Relaxed structures: Fd-3m Ge(111) on P42/nmc ZrO2(100)

5 cells of Ge(111) on 4 of ZrO2(100), with [1-21] along [010]; the film is strained by +4.0% and +3.8% in the plane and −1.8% along its normal. The learned potential PET-MAD placed the film on the substrate, for up to three pairs of terminations. DFT then relaxed up to 6 Å on each side of the interface, with the rest of the substrate held and the rest of the film rigid, and the same atoms of each slab alone.

The interface (Ge70H5O88Zr44), relaxed in r2SCAN+rVV10:
207
Lattice="-7.1917 0 0 -3.5958 -10.4024 0 0 0 56" pbc="T T F"
O -8.991 -9.426 6.759
O -5.395 -9.426 6.759
O -8.99 -6.974 6.814
O -5.395 -6.974 6.814
O -5.395 -4.224 6.759
O -1.799 -4.224 6.759
O -5.395 -1.773 6.814
O -1.799 -1.773 6.814
Zr -7.192 -8.295 7.099
Zr -3.596 -8.295 7.099
Zr -7.192 -3.094 7.099
Zr -3.596 -3.094 7.099
Zr -8.989 -5.644 8.364
Zr -5.393 -5.644 8.364
Zr -5.393 -0.442 8.364
Zr -1.797 -0.442 8.364
O -7.19 -9.653 8.618
O -3.594 -9.653 8.618
O -7.19 -4.452 8.618
O -3.594 -4.452 8.618
O -7.193 -7.013 8.651
O -3.597 -7.013 8.651
O -7.193 -1.812 8.651
O -3.597 -1.812 8.651
O -8.992 -6.217 10.428
O -5.396 -6.217 10.428
O -5.396 -1.016 10.428
O -1.8 -1.016 10.428
O -8.989 -8.805 10.583
O -5.393 -8.805 10.583
Zr -7.189 -7.856 10.586
Zr -3.593 -7.856 10.586
O -5.393 -3.604 10.583
O -1.797 -3.604 10.583
Zr -7.189 -2.655 10.586
Zr -3.593 -2.655 10.586
O -7.192 -9.361 12.27
O -3.596 -9.361 12.27
O -7.192 -6.761 12.27
O -3.596 -6.761 12.27
Zr -5.394 -5.201 12.27
Zr -1.798 -5.201 12.27
O -7.192 -4.16 12.27
O -3.596 -4.16 12.27
O -7.192 -1.56 12.27
O -3.596 -1.56 12.27
Zr -5.394 0 12.27
Zr -1.798 0 12.27
O -8.99 -8.843 14.068
O -5.394 -8.843 14.068
Zr -7.192 -7.802 14.068
Zr -3.596 -7.802 14.068
O -8.99 -6.242 14.068
O -5.394 -6.242 14.068
O -5.394 -3.642 14.068
O -1.798 -3.642 14.068
Zr -7.192 -2.601 14.068
Zr -3.596 -2.601 14.068
O -5.394 -1.041 14.068
O -1.798 -1.041 14.068
O -7.192 -9.361 15.866
O -3.596 -9.361 15.866
O -7.192 -6.761 15.866
O -3.596 -6.761 15.866
Zr -5.394 -5.201 15.866
Zr -1.798 -5.201 15.866
O -7.192 -4.16 15.866
O -3.596 -4.16 15.866
O -7.192 -1.56 15.866
O -3.596 -1.56 15.866
Zr -5.394 0 15.866
Zr -1.798 0 15.866
O -8.99 -8.843 17.664
O -5.394 -8.843 17.664
Zr -7.192 -7.802 17.664
Zr -3.596 -7.802 17.664
O -8.99 -6.242 17.664
O -5.394 -6.242 17.664
O -5.394 -3.642 17.664
O -1.798 -3.642 17.664
Zr -7.192 -2.601 17.664
Zr -3.596 -2.601 17.664
O -5.394 -1.041 17.664
O -1.798 -1.041 17.664
O -7.192 -9.361 19.462
O -3.596 -9.361 19.462
O -7.192 -6.761 19.462
O -3.596 -6.761 19.462
Zr -5.394 -5.201 19.462
Zr -1.798 -5.201 19.462
O -7.192 -4.16 19.462
O -3.596 -4.16 19.462
O -7.192 -1.56 19.462
O -3.596 -1.56 19.462
Zr -5.394 0 19.462
Zr -1.798 0 19.462
O -5.398 -8.744 21.021
O -5.391 -3.604 21.125
Zr -3.614 -7.827 21.24
O -8.983 -6.311 21.152
O -5.384 -1.066 21.202
O -8.966 -8.901 21.338
Zr -7.167 -7.797 21.253
O -1.794 -3.673 21.305
Zr -7.141 -2.603 21.276
Zr -3.647 -2.595 21.265
O -5.428 -6.234 21.381
O -1.817 -1.075 21.351
O -3.711 -9.436 22.875
Zr -8.956 -5.213 22.893
O -3.636 -4.237 22.937
Zr -8.995 -10.349 22.96
O -7.005 -9.438 22.974
O -7.135 -4.197 22.962
O -3.358 -6.791 23.11
O -7.52 -6.813 23.179
O -6.963 -1.579 23.174
O -3.885 -1.594 23.214
Zr -5.416 -5.321 23.268
Zr -1.726 -0.315 23.295
O -8.963 -9.021 24.602
Zr -6.993 -8.208 24.703
Zr -3.659 -8.037 24.694
O -5.468 -6.761 24.683
Zr -3.422 -3.003 24.727
O -1.789 -4.221 24.781
O -5.353 -3.768 24.776
O -1.844 -1.679 24.756
O -5.286 -9.319 24.917
Zr -7.245 -2.892 24.915
O -6.634 -1.35 25.996
O -2.989 -6.899 26.098
Ge -7.016 -8.823 27.502
Ge -6.995 -4.642 27.511
Ge -3.447 -2.669 27.581
Ge -6.912 -0.746 27.71
Ge -3.303 -6.772 27.879
Ge -5.825 -6.754 28.349
Ge -2.227 -0.563 28.281
Ge -9.326 -8.949 28.436
Ge -2.125 -4.632 28.467
Ge -5.723 -2.764 28.574
Ge -5.772 -6.811 30.841
Ge -2.16 -0.572 30.789
Ge -9.369 -8.95 30.893
Ge -2.149 -4.726 30.921
Ge -5.746 -2.69 30.999
Ge -4.58 -8.907 31.637
Ge -8.163 -6.839 31.641
Ge -4.552 -4.773 31.669
Ge -0.971 -2.642 31.658
Ge -4.534 -0.596 31.659
Ge -4.565 -8.909 34.118
Ge -8.16 -6.828 34.118
Ge -4.565 -4.748 34.118
Ge -0.969 -2.667 34.118
Ge -4.565 -0.587 34.118
Ge -6.963 -8.911 34.875
Ge -3.367 -6.83 34.875
Ge -6.963 -4.75 34.875
Ge -3.367 -2.669 34.875
Ge -6.962 -0.589 34.875
Ge -6.962 -8.909 37.327
Ge -3.366 -6.828 37.327
Ge -6.962 -4.748 37.327
Ge -3.366 -2.667 37.327
Ge -6.962 -0.587 37.327
Ge -9.36 -8.911 38.083
Ge -5.764 -6.83 38.083
Ge -2.168 -4.75 38.083
Ge -5.764 -2.669 38.083
Ge -2.168 -0.589 38.083
Ge -9.359 -8.909 40.535
Ge -5.763 -6.828 40.535
Ge -2.167 -4.748 40.535
Ge -5.763 -2.667 40.535
Ge -2.167 -0.587 40.535
Ge -4.565 -8.911 41.291
Ge -8.161 -6.83 41.291
Ge -4.565 -4.75 41.291
Ge -0.97 -2.669 41.291
Ge -4.565 -0.589 41.291
Ge -4.571 -8.913 43.745
Ge -8.167 -6.832 43.745
Ge -4.571 -4.752 43.745
Ge -0.975 -2.672 43.745
Ge -4.571 -0.591 43.745
Ge -6.969 -8.913 44.508
Ge -3.373 -6.833 44.508
Ge -6.969 -4.752 44.508
Ge -3.373 -2.672 44.508
Ge -6.969 -0.591 44.508
Ge -6.979 -8.914 46.959
Ge -3.384 -6.833 46.959
Ge -6.979 -4.753 46.959
Ge -3.384 -2.672 46.959
Ge -6.979 -0.592 46.959
Ge -9.377 -8.914 47.678
Ge -5.781 -6.833 47.678
Ge -2.186 -4.753 47.678
Ge -5.781 -2.672 47.678
Ge -2.186 -0.592 47.678
H -9.382 -8.917 49.223
H -5.786 -6.836 49.223
H -2.19 -4.756 49.223
H -5.786 -2.675 49.223
H -2.19 -0.595 49.223

The strained slab of Fd-3m Ge(111) alone (Ge70H5), relaxed in r2SCAN+rVV10:
75
Lattice="-7.1917 0 0 -3.5958 -10.4024 0 0 0 35.84" pbc="T T F"
Ge -6.96 -8.895 6.907
Ge -6.962 -4.786 6.904
Ge -3.37 -2.689 7.832
Ge -6.966 -0.59 7.825
Ge -3.459 -6.842 7.856
Ge -9.248 -8.892 8.081
Ge -5.931 -6.836 8.052
Ge -2.057 -4.784 8.081
Ge -5.844 -2.8 8.094
Ge -2.246 -0.476 8.094
Ge -5.734 -6.84 10.544
Ge -9.374 -8.922 10.591
Ge -2.18 -4.759 10.591
Ge -5.76 -2.679 10.599
Ge -2.165 -0.599 10.601
Ge -8.148 -6.839 11.347
Ge -4.566 -8.907 11.36
Ge -4.563 -4.768 11.36
Ge -0.973 -2.676 11.359
Ge -4.57 -0.597 11.358
Ge -4.569 -8.92 13.825
Ge -8.165 -6.839 13.825
Ge -4.569 -4.759 13.825
Ge -0.974 -2.678 13.825
Ge -4.569 -0.598 13.825
Ge -6.967 -8.921 14.581
Ge -3.372 -6.841 14.581
Ge -6.967 -4.761 14.581
Ge -3.372 -2.68 14.581
Ge -6.967 -0.6 14.581
Ge -6.967 -8.92 17.033
Ge -3.371 -6.839 17.033
Ge -6.967 -4.759 17.033
Ge -3.371 -2.678 17.033
Ge -6.967 -0.598 17.033
Ge -9.365 -8.921 17.789
Ge -5.769 -6.841 17.789
Ge -2.173 -4.761 17.789
Ge -5.769 -2.68 17.789
Ge -2.173 -0.6 17.789
Ge -9.364 -8.92 20.241
Ge -5.768 -6.839 20.241
Ge -2.172 -4.759 20.241
Ge -5.768 -2.678 20.241
Ge -2.172 -0.598 20.241
Ge -4.57 -8.921 20.997
Ge -8.166 -6.841 20.997
Ge -4.57 -4.761 20.997
Ge -0.974 -2.68 20.997
Ge -4.57 -0.6 20.997
Ge -4.576 -8.924 23.451
Ge -8.172 -6.843 23.451
Ge -4.576 -4.763 23.451
Ge -0.98 -2.682 23.451
Ge -4.576 -0.602 23.451
Ge -6.974 -8.924 24.215
Ge -3.378 -6.844 24.215
Ge -6.974 -4.763 24.215
Ge -3.378 -2.683 24.215
Ge -6.974 -0.602 24.215
Ge -6.984 -8.925 26.666
Ge -3.388 -6.844 26.666
Ge -6.984 -4.764 26.666
Ge -3.388 -2.683 26.666
Ge -6.984 -0.603 26.666
Ge -9.382 -8.925 27.384
Ge -5.786 -6.844 27.384
Ge -2.19 -4.764 27.384
Ge -5.786 -2.683 27.384
Ge -2.19 -0.603 27.384
H -9.387 -8.928 28.929
H -5.791 -6.847 28.929
H -2.195 -4.766 28.929
H -5.791 -2.686 28.929
H -2.195 -0.606 28.929
